Relaxed structures from a DFT study of Nb on W's site at the stacking fault on (110) in WSi2 (I4/mmm)

They can include metastable forms and reference structures, such as a clean host or a free molecule. Learned potentials proposed many of the starting structures, and made any amorphous part.

A guest at one site (NbSi88W43), relaxed in r2SCAN:
132
Lattice="9.0289 0 0 4.4602 7.8503 0 -2.2572 0 24.9182" pbc="T T T"
Si 1.114 0.648 1.167
Si 5.629 0.648 1.167
W 3.372 1.962 1.165
W 7.887 1.962 1.165
Si 5.631 3.277 1.167
Si 10.145 3.276 1.167
Si 3.344 4.573 1.167
Si 7.859 4.573 1.167
W 5.602 5.887 1.165
W 10.117 5.887 1.165
Si 7.861 7.202 1.167
Si 12.375 7.202 1.167
W 0 -0.001 3.434
W 4.515 -0.001 3.434
Si 2.259 1.314 3.436
Si 6.774 1.314 3.437
Si 4.486 2.61 3.436
Si 9 2.61 3.437
W 2.231 3.925 3.434
W 6.746 3.925 3.434
Si 4.49 5.239 3.437
Si 9.004 5.24 3.437
Si 6.716 6.535 3.437
Si 11.23 6.535 3.437
Si 1.112 0.646 5.707
Si 5.625 0.646 5.707
W 3.373 1.962 5.7
W 7.887 1.962 5.706
Si 5.633 3.278 5.707
Si 10.149 3.278 5.706
Si 3.342 4.571 5.707
Si 7.857 4.572 5.707
W 5.603 5.887 5.706
W 10.117 5.887 5.706
Si 7.864 7.204 5.706
Si 12.377 7.202 5.707
Si 2.258 1.31 7.972
Si 6.775 1.313 7.976
Si 4.487 2.614 7.972
Si 8.999 2.611 7.976
W 2.227 3.928 7.971
W 6.75 3.929 7.972
Si 4.491 5.236 7.978
Si 9.005 5.236 7.977
Si 6.714 6.538 7.978
Si 11.229 6.538 7.977
W 4.454 7.845 7.972
W 8.977 7.846 7.971
Si 1.138 0.642 10.242
Si 5.66 0.642 10.244
Nb 3.373 1.963 10.249
W 7.887 1.963 10.234
Si 1.084 3.283 10.244
Si 5.607 3.283 10.241
Si 3.372 4.575 10.249
Si 7.885 4.571 10.242
W 5.603 5.888 10.24
W 10.117 5.888 10.237
Si 3.32 7.204 10.242
Si 7.834 7.2 10.248
Si 3.402 0.631 12.476
Si 7.91 0.647 12.47
W 1.101 1.965 12.489
W 5.642 1.96 12.489
Si 3.342 3.294 12.475
Si 7.862 3.278 12.47
Si 5.63 4.569 12.471
Si 10.139 4.573 12.472
W 3.342 5.9 12.487
W 7.862 5.876 12.487
Si 5.573 7.207 12.471
Si 10.094 7.203 12.472
W 2.258 0.001 14.733
W 6.772 0 14.742
Si 0.001 1.314 14.736
Si 4.519 1.312 14.734
Si 2.225 2.614 14.734
Si 6.743 2.612 14.736
W 4.486 3.926 14.733
W 9.001 3.927 14.742
Si 2.231 5.239 14.738
Si 6.747 5.236 14.736
Si 4.457 6.54 14.737
Si 8.973 6.537 14.738
Si -1.147 0.647 17.006
Si 3.368 0.648 17.005
W 1.115 1.961 17.004
W 5.628 1.965 17.004
Si 3.376 3.279 17.005
Si 7.89 3.279 17.006
Si 1.084 4.572 17.007
Si 5.598 4.572 17.007
W 3.346 5.887 17.005
W 7.858 5.89 17.004
Si 5.605 7.204 17.007
Si 10.12 7.205 17.007
W 2.257 0 19.276
W 6.771 0 19.275
Si 0.002 1.315 19.275
Si 4.516 1.315 19.275
Si 2.228 2.611 19.276
Si 6.742 2.611 19.275
W 4.487 3.925 19.276
W 9.002 3.926 19.275
Si 2.232 5.24 19.275
Si 6.746 5.24 19.275
Si 4.458 6.536 19.276
Si 8.972 6.536 19.276
Si -1.143 0.649 21.545
Si 3.371 0.649 21.545
W 1.115 1.963 21.545
W 5.63 1.963 21.545
Si 3.373 3.277 21.545
Si 7.888 3.277 21.545
Si 1.087 4.574 21.545
Si 5.601 4.574 21.545
W 3.345 5.888 21.545
W 7.86 5.888 21.544
Si 5.603 7.202 21.545
Si 10.118 7.202 21.545
W 2.257 0 23.814
W 6.772 0 23.814
Si 0.001 1.314 23.815
Si 4.516 1.314 23.815
Si 2.229 2.611 23.815
Si 6.743 2.611 23.815
W 4.487 3.925 23.814
W 9.002 3.925 23.814
Si 2.231 5.239 23.815
Si 6.746 5.239 23.815
Si 4.459 6.536 23.815
Si 8.973 6.536 23.815

A guest at one site (NbSi88W43), relaxed in r2SCAN:
132
Lattice="9.0289 0 0 4.4602 7.8503 0 -2.2572 0 24.9182" pbc="T T T"
Si 1.115 0.648 1.167
Si 5.629 0.647 1.168
W 3.373 1.962 1.163
W 7.887 1.962 1.163
Si 5.631 3.276 1.167
Si 10.146 3.276 1.168
Si 3.344 4.573 1.168
Si 7.859 4.573 1.167
W 5.603 5.887 1.163
W 10.116 5.887 1.163
Si 7.861 7.201 1.168
Si 12.375 7.201 1.167
Si 2.259 1.313 3.439
Si 6.774 1.314 3.438
Si 4.487 2.61 3.439
Si 9 2.609 3.438
W 2.231 3.924 3.433
W 6.745 3.924 3.432
Si 4.49 5.239 3.438
Si 9.004 5.238 3.438
Si 6.716 6.535 3.438
Si 11.231 6.535 3.44
W 4.461 7.849 3.428
W 8.975 7.849 3.432
Si 1.113 0.646 5.704
Si 5.626 0.645 5.709
W 3.378 1.965 5.705
W 7.883 1.968 5.702
Si 5.634 3.278 5.708
Si 10.149 3.277 5.709
Si 3.342 4.572 5.709
Si 7.857 4.57 5.708
W 5.608 5.88 5.702
W 10.113 5.883 5.705
Si 7.865 7.203 5.709
Si 12.378 7.202 5.704
Si 2.263 1.313 7.977
Si 6.768 1.316 7.98
Si 4.484 2.611 7.979
Si 8.999 2.617 7.981
W 2.23 3.924 7.987
W 6.745 3.924 7.987
Si 4.491 5.231 7.98
Si 9.006 5.237 7.979
Si 6.723 6.532 7.98
Si 11.227 6.535 7.977
Nb 4.461 7.849 7.998
W 8.975 7.849 7.986
Si 1.152 0.647 10.248
Si 5.654 0.647 10.245
Si 1.087 3.281 10.242
Si 5.605 3.278 10.244
Si 3.374 4.57 10.243
Si 7.885 4.572 10.244
Si 3.308 7.203 10.248
Si 7.835 7.203 10.245
W 3.381 1.965 10.25
W 7.88 1.975 10.258
W 5.61 5.876 10.257
W 10.11 5.885 10.25
Si 3.401 0.644 12.472
Si 7.911 0.645 12.469
W 1.116 1.962 12.479
W 5.627 1.961 12.488
Si 3.345 3.281 12.469
Si 7.856 3.284 12.469
Si 5.632 4.566 12.469
Si 10.143 4.569 12.47
W 3.344 5.888 12.479
W 7.861 5.889 12.488
Si 5.577 7.205 12.468
Si 10.087 7.207 12.471
W 2.256 0.001 14.733
W 6.772 0.001 14.732
Si 0.003 1.313 14.733
Si 4.516 1.313 14.735
Si 2.227 2.613 14.734
Si 6.742 2.613 14.735
W 4.487 3.927 14.731
W 9.002 3.926 14.731
Si 2.232 5.239 14.734
Si 6.746 5.239 14.735
Si 4.457 6.539 14.733
Si 8.972 6.539 14.735
Si -1.147 0.648 17.005
Si 3.367 0.648 17.005
W 1.114 1.964 17
W 5.628 1.964 17
Si 3.375 3.28 17.004
Si 7.89 3.28 17.004
Si 1.083 4.573 17.005
Si 5.597 4.573 17.005
W 3.344 5.889 17
W 7.859 5.889 17
Si 5.605 7.205 17.004
Si 10.12 7.205 17.004
W 2.256 0.001 19.272
W 6.771 0.001 19.272
Si 0.001 1.316 19.274
Si 4.516 1.316 19.274
Si 2.227 2.611 19.274
Si 6.742 2.611 19.274
W 4.487 3.926 19.272
W 9.001 3.926 19.272
Si 2.231 5.241 19.274
Si 6.746 5.241 19.274
Si 4.457 6.536 19.274
Si 8.972 6.536 19.274
Si -1.144 0.649 21.545
Si 3.371 0.649 21.545
W 1.115 1.963 21.542
W 5.629 1.963 21.541
Si 3.373 3.278 21.545
Si 7.888 3.278 21.545
Si 1.086 4.574 21.545
Si 5.601 4.574 21.545
W 3.345 5.888 21.541
W 7.859 5.888 21.542
Si 5.603 7.203 21.544
Si 10.118 7.203 21.545
W 2.257 0 23.811
W 6.772 0 23.811
Si 0.001 1.314 23.815
Si 4.516 1.314 23.815
Si 2.229 2.611 23.815
Si 6.743 2.611 23.815
W 4.487 3.925 23.811
W 9.002 3.925 23.811
Si 2.231 5.239 23.815
Si 6.746 5.239 23.815
Si 4.459 6.536 23.815
Si 8.973 6.536 23.815

A guest at one site (NbSi88W43), relaxed in r2SCAN:
132
Lattice="9.0289 0 0 4.4602 7.8503 0 -2.2572 0 24.9182" pbc="T T T"
Si 1.114 0.649 1.168
Si 5.628 0.649 1.167
W 3.372 1.963 1.155
W 7.886 1.963 1.16
Si 5.63 3.277 1.168
Si 10.145 3.277 1.167
Si 3.343 4.574 1.167
Si 7.859 4.574 1.167
W 5.602 5.888 1.16
W 10.116 5.888 1.158
Si 7.86 7.203 1.167
Si 12.374 7.202 1.167
Si 2.258 1.314 3.433
Si 6.774 1.316 3.438
Si 4.487 2.612 3.433
Si 8.999 2.61 3.439
W 2.225 3.934 3.426
W 6.749 3.929 3.43
Si 4.49 5.24 3.438
Si 9.004 5.24 3.437
Si 6.715 6.536 3.439
Si 11.23 6.536 3.438
W 4.455 7.847 3.43
W 8.979 7.842 3.426
Si 1.11 0.646 5.709
Si 5.631 0.643 5.708
Nb 3.373 1.962 5.717
W 7.887 1.962 5.716
Si 5.635 3.279 5.709
Si 10.143 3.282 5.708
Si 3.341 4.577 5.709
Si 7.854 4.57 5.709
W 5.603 5.888 5.717
W 10.117 5.887 5.718
Si 7.864 7.198 5.708
Si 12.38 7.205 5.709
Si 2.259 1.31 7.987
Si 6.775 1.312 7.98
Si 4.487 2.613 7.987
Si 8.999 2.611 7.98
W 2.226 3.931 8.006
W 6.75 3.927 8
Si 4.491 5.237 7.98
Si 9.005 5.237 7.981
Si 6.715 6.537 7.98
Si 11.23 6.536 7.981
W 4.455 7.846 8
W 8.979 7.842 8.006
Si 1.144 0.645 10.244
Si 5.66 0.645 10.244
W 7.888 1.962 10.249
Si 1.086 3.279 10.244
Si 5.602 3.278 10.243
Si 3.375 4.57 10.245
Si 7.889 4.57 10.244
W 5.603 5.887 10.249
Si 3.317 7.204 10.243
Si 7.831 7.204 10.244
W 3.373 1.962 10.256
W 10.117 5.887 10.251
Si 3.4 0.644 12.471
Si 7.914 0.644 12.47
W 1.114 1.962 12.481
W 5.63 1.962 12.481
Si 3.345 3.28 12.471
Si 7.859 3.28 12.47
Si 5.63 4.569 12.471
Si 10.144 4.569 12.47
W 3.345 5.887 12.48
W 7.859 5.887 12.48
Si 5.575 7.205 12.47
Si 10.09 7.205 12.47
W 2.258 0 14.73
W 6.772 0 14.73
Si 0.002 1.313 14.734
Si 4.517 1.313 14.734
Si 2.228 2.613 14.734
Si 6.742 2.613 14.734
W 4.488 3.926 14.73
W 9.002 3.926 14.73
Si 2.233 5.238 14.734
Si 6.747 5.238 14.734
Si 4.458 6.538 14.734
Si 8.972 6.538 14.734
Si -1.147 0.647 17.005
Si 3.368 0.647 17.005
W 1.115 1.963 16.998
W 5.629 1.963 16.998
Si 3.376 3.279 17.004
Si 7.891 3.279 17.004
Si 1.084 4.572 17.005
Si 5.598 4.572 17.004
W 3.345 5.888 16.998
W 7.859 5.888 16.998
Si 5.606 7.204 17.004
Si 10.121 7.204 17.004
W 2.257 0 19.269
W 6.771 0 19.27
Si 0.002 1.315 19.274
Si 4.516 1.315 19.274
Si 2.228 2.611 19.274
Si 6.742 2.611 19.274
W 4.487 3.926 19.27
W 9.001 3.926 19.269
Si 2.232 5.241 19.274
Si 6.746 5.241 19.274
Si 4.458 6.536 19.274
Si 8.972 6.536 19.274
Si -1.144 0.649 21.544
Si 3.371 0.649 21.544
W 1.115 1.963 21.538
W 5.629 1.963 21.539
Si 3.373 3.278 21.544
Si 7.888 3.278 21.544
Si 1.086 4.574 21.544
Si 5.601 4.574 21.544
W 3.345 5.888 21.539
W 7.859 5.888 21.538
Si 5.603 7.203 21.544
Si 10.118 7.203 21.544
W 2.257 0.001 23.808
W 6.771 0 23.808
Si 0 1.315 23.814
Si 4.515 1.315 23.815
Si 2.229 2.612 23.814
Si 6.743 2.611 23.814
W 4.488 3.926 23.808
W 9.002 3.926 23.808
Si 2.231 5.24 23.815
Si 6.746 5.24 23.814
Si 4.458 6.537 23.814
Si 8.973 6.537 23.814

A guest at one site (NbSi88W43), relaxed in r2SCAN:
132
Lattice="9.0289 0 0 4.4602 7.8503 0 -2.2572 0 24.9182" pbc="T T T"
Si 1.113 0.648 1.168
Si 5.633 0.645 1.168
Nb 3.372 1.962 1.17
W 7.887 1.962 1.17
Si 5.632 3.277 1.168
Si 10.141 3.279 1.168
Si 3.344 4.578 1.168
Si 7.857 4.572 1.168
W 5.602 5.888 1.169
W 10.117 5.888 1.17
Si 7.861 7.197 1.168
Si 12.377 7.203 1.168
Si 2.258 1.314 3.445
Si 6.774 1.315 3.439
Si 4.487 2.611 3.445
Si 9 2.61 3.439
Si 4.49 5.24 3.439
Si 9.004 5.24 3.44
Si 6.715 6.535 3.439
Si 11.23 6.535 3.44
W 2.225 3.934 3.459
W 6.75 3.928 3.453
W 4.455 7.847 3.454
W 8.98 7.841 3.459
Si 1.112 0.646 5.709
Si 5.626 0.646 5.71
W 3.373 1.962 5.731
W 7.887 1.962 5.726
Si 5.633 3.278 5.709
Si 10.148 3.278 5.71
Si 3.341 4.571 5.71
Si 7.857 4.572 5.71
W 5.603 5.887 5.726
W 10.117 5.887 5.728
Si 7.864 7.203 5.71
Si 12.378 7.203 5.71
Si 2.259 1.312 7.982
Si 6.774 1.312 7.981
Si 4.486 2.612 7.982
Si 9 2.612 7.981
W 2.23 3.924 7.996
W 6.745 3.925 7.995
Si 4.49 5.237 7.981
Si 9.005 5.237 7.981
Si 6.715 6.537 7.981
Si 11.229 6.537 7.981
W 4.459 7.849 7.995
W 8.974 7.85 7.996
Si 1.143 0.645 10.244
Si 5.657 0.645 10.244
W 3.372 1.962 10.244
W 7.887 1.962 10.244
Si 1.087 3.28 10.244
Si 5.602 3.28 10.244
Si 3.373 4.57 10.244
Si 7.887 4.571 10.244
W 5.603 5.888 10.244
W 10.117 5.888 10.244
Si 3.318 7.205 10.244
Si 7.832 7.205 10.244
Si 3.4 0.645 12.47
Si 7.914 0.645 12.47
W 1.115 1.963 12.475
W 5.629 1.963 12.475
Si 3.345 3.28 12.469
Si 7.859 3.28 12.47
Si 5.63 4.57 12.47
Si 10.144 4.57 12.47
W 3.345 5.888 12.475
W 7.859 5.888 12.475
Si 5.575 7.205 12.47
Si 10.089 7.205 12.469
W 2.258 0.001 14.724
W 6.772 0.001 14.724
Si 0.002 1.313 14.733
Si 4.517 1.313 14.733
Si 2.228 2.613 14.733
Si 6.742 2.613 14.733
W 4.488 3.926 14.724
W 9.002 3.926 14.724
Si 2.232 5.238 14.733
Si 6.747 5.238 14.733
Si 4.458 6.538 14.733
Si 8.972 6.538 14.733
Si -1.147 0.647 17.004
Si 3.368 0.647 17.003
W 1.115 1.963 16.992
W 5.629 1.963 16.992
Si 3.376 3.279 17.003
Si 7.891 3.279 17.003
Si 1.083 4.572 17.003
Si 5.598 4.572 17.004
W 3.345 5.888 16.992
W 7.859 5.888 16.992
Si 5.606 7.204 17.003
Si 10.121 7.204 17.003
W 2.257 0.001 19.263
W 6.771 0 19.264
Si 0.002 1.315 19.272
Si 4.516 1.315 19.273
Si 2.228 2.611 19.272
Si 6.742 2.611 19.273
W 4.488 3.926 19.264
W 9.002 3.925 19.263
Si 2.232 5.24 19.273
Si 6.747 5.241 19.273
Si 4.458 6.536 19.273
Si 8.972 6.536 19.273
Si -1.143 0.649 21.545
Si 3.371 0.649 21.543
W 1.115 1.963 21.528
W 5.629 1.963 21.533
Si 3.373 3.277 21.544
Si 7.888 3.277 21.543
Si 1.087 4.574 21.543
Si 5.602 4.574 21.544
W 3.345 5.888 21.533
W 7.86 5.888 21.531
Si 5.604 7.202 21.543
Si 10.117 7.202 21.544
Si 0 1.313 23.809
Si 4.516 1.315 23.815
Si 2.23 2.612 23.809
Si 6.743 2.611 23.815
W 4.492 3.928 23.804
W 8.997 3.934 23.798
Si 2.232 5.239 23.815
Si 6.746 5.24 23.815
Si 4.459 6.536 23.815
Si 8.973 6.536 23.815
W 6.722 7.842 23.798
W 11.227 7.848 23.804

A guest at one site (NbSi88W43), relaxed in r2SCAN:
132
Lattice="9.0289 0 0 4.4602 7.8503 0 -2.2572 0 24.9182" pbc="T T T"
Si 1.114 0.648 1.169
Si 5.63 0.649 1.174
W 3.367 1.971 1.187
W 7.892 1.965 1.182
Si 5.631 3.276 1.168
Si 10.145 3.277 1.169
Si 3.344 4.573 1.169
Si 7.858 4.573 1.169
W 5.597 5.885 1.182
W 10.122 5.879 1.187
Si 7.859 7.201 1.174
Si 12.375 7.202 1.168
Si 2.26 1.315 3.44
Si 6.774 1.314 3.439
Si 4.485 2.61 3.441
Si 9.001 2.61 3.44
Si 4.489 5.239 3.44
Si 9.004 5.24 3.44
Si 6.716 6.535 3.439
Si 11.23 6.535 3.441
W 0 0 3.452
W 4.515 0 3.457
W 2.23 3.925 3.454
W 6.745 3.925 3.452
Si 1.111 0.646 5.71
Si 5.626 0.646 5.711
W 3.373 1.962 5.724
W 7.888 1.963 5.724
Si 5.634 3.278 5.71
Si 10.149 3.279 5.71
Si 3.341 4.571 5.71
Si 7.856 4.571 5.71
W 5.602 5.887 5.724
W 10.117 5.888 5.724
Si 7.864 7.203 5.71
Si 12.378 7.204 5.71
Si 2.26 1.312 7.98
Si 6.774 1.312 7.98
Si 4.485 2.612 7.98
Si 8.999 2.612 7.98
W 2.23 3.924 7.992
W 6.744 3.924 7.992
Si 4.49 5.237 7.98
Si 9.004 5.237 7.98
Si 6.715 6.537 7.98
Si 11.229 6.537 7.98
W 4.46 7.849 7.992
W 8.974 7.849 7.992
Si 1.143 0.645 10.244
Si 5.657 0.645 10.244
W 3.372 1.962 10.241
W 7.887 1.963 10.241
Si 1.088 3.28 10.243
Si 5.602 3.28 10.243
Si 3.372 4.57 10.244
Si 7.887 4.57 10.244
W 5.603 5.888 10.241
W 10.117 5.888 10.241
Si 3.318 7.205 10.243
Si 7.832 7.205 10.243
Si 3.4 0.645 12.47
Si 7.914 0.645 12.47
W 1.115 1.963 12.472
W 5.629 1.963 12.472
Si 3.345 3.28 12.469
Si 7.859 3.28 12.469
Si 5.63 4.571 12.47
Si 10.144 4.57 12.47
W 3.345 5.888 12.472
W 7.859 5.888 12.472
Si 5.575 7.205 12.469
Si 10.089 7.205 12.469
W 2.258 0.001 14.721
W 6.772 0.001 14.721
Si 0.002 1.313 14.732
Si 4.517 1.313 14.732
Si 2.228 2.613 14.732
Si 6.742 2.613 14.733
W 4.488 3.926 14.721
W 9.002 3.926 14.721
Si 2.232 5.238 14.732
Si 6.747 5.238 14.732
Si 4.458 6.538 14.733
Si 8.972 6.538 14.732
Si -1.146 0.647 17.003
Si 3.368 0.647 17.002
W 1.115 1.963 16.988
W 5.63 1.963 16.989
Si 3.376 3.279 17.003
Si 7.891 3.279 17.003
Si 1.083 4.572 17.003
Si 5.598 4.572 17.003
W 3.344 5.888 16.989
W 7.859 5.888 16.988
Si 5.606 7.204 17.002
Si 10.12 7.204 17.003
W 2.257 0 19.256
W 6.771 0 19.261
Si 0.002 1.315 19.272
Si 4.516 1.315 19.274
Si 2.228 2.611 19.273
Si 6.743 2.611 19.273
W 4.487 3.925 19.261
W 9.001 3.925 19.259
Si 2.231 5.24 19.273
Si 6.747 5.24 19.272
Si 4.458 6.536 19.274
Si 8.972 6.536 19.273
Si -1.143 0.648 21.544
Si 3.373 0.65 21.538
W 1.11 1.972 21.526
W 5.634 1.966 21.531
Si 3.374 3.277 21.544
Si 7.888 3.277 21.544
Si 1.087 4.574 21.544
Si 5.601 4.574 21.544
W 3.34 5.885 21.531
W 7.865 5.879 21.526
Si 5.602 7.201 21.538
Si 10.118 7.203 21.544
Nb 2.257 0 23.816
W 6.772 0 23.816
Si -0.003 1.317 23.816
Si 4.517 1.315 23.816
Si 2.228 2.616 23.815
Si 6.742 2.61 23.815
W 4.487 3.925 23.816
W 9.002 3.925 23.816
Si 2.233 5.24 23.816
Si 6.746 5.234 23.816
Si 4.458 6.535 23.815
Si 8.978 6.533 23.816
